Relaxed point defects in HfLa2N3 (P-3m1)

Each is one defect in a periodic cell, named by the atoms that it adds and removes. Nearby atoms may have rearranged, and its site needn't be the most stable one. Unless it was free, the lattice is the bulk crystal's, which may come from another functional.

One N vacancy (Hf9La18N26), relaxed in r2SCAN:
53
Lattice="10.3769 0 0 -5.1884 8.9867 0 25.9422 -14.9778 9.0392" pbc="T T T"
Hf 5.188 2.978 0.007
Hf -3.444 6 0.007
Hf 3.444 6 0.007
N 8.656 -1.028 1.148
N 12.097 -1.028 1.148
N 3.48 2.019 1.148
N 6.897 2.019 1.148
N 1.759 4.999 1.148
N 8.618 4.999 1.148
N 5.188 -0.999 1.172
N 5.188 4.993 1.157
La 6.928 -2.003 2.935
La 13.826 -2.003 2.935
La 5.188 1.01 2.935
La 10.377 -2.003 2.968
La 8.651 1.001 3.013
La 12.102 1.001 3.013
La 3.464 3.997 2.968
La 6.913 3.997 2.968
La 10.377 3.989 3.013
N 13.842 -5.995 4.517
N 17.289 -5.995 4.517
N 20.754 -5.988 4.527
N 12.104 -2.997 4.527
N 15.565 -3.024 4.469
N 19.027 -2.997 4.527
N 10.377 0.007 4.517
N 13.811 0.014 4.469
N 17.32 0.014 4.469
La 20.754 -9.985 6.057
La 24.214 -9.981 6.067
La 27.671 -9.981 6.067
La 19.02 -6.991 6.067
La 22.488 -6.991 6.067
La 25.942 -6.99 6.129
La 17.291 -3.997 6.067
La 20.754 -3.994 6.139
La 24.216 -3.997 6.067
N 22.501 -10.994 7.88
N 25.942 -10.997 7.937
N 29.384 -10.994 7.88
N 20.754 -7.968 7.88
N 24.218 -7.985 7.889
N 27.666 -7.985 7.889
N 19.036 -4.986 7.937
N 22.472 -4.986 7.937
N 25.942 -4.999 7.889
Hf 29.392 -14.972 9.036
Hf 32.87 -14.972 9.036
Hf 24.074 -11.902 8.985
Hf 27.81 -11.902 8.985
Hf 25.942 -8.998 9.036
Hf 20.754 -6.151 8.985
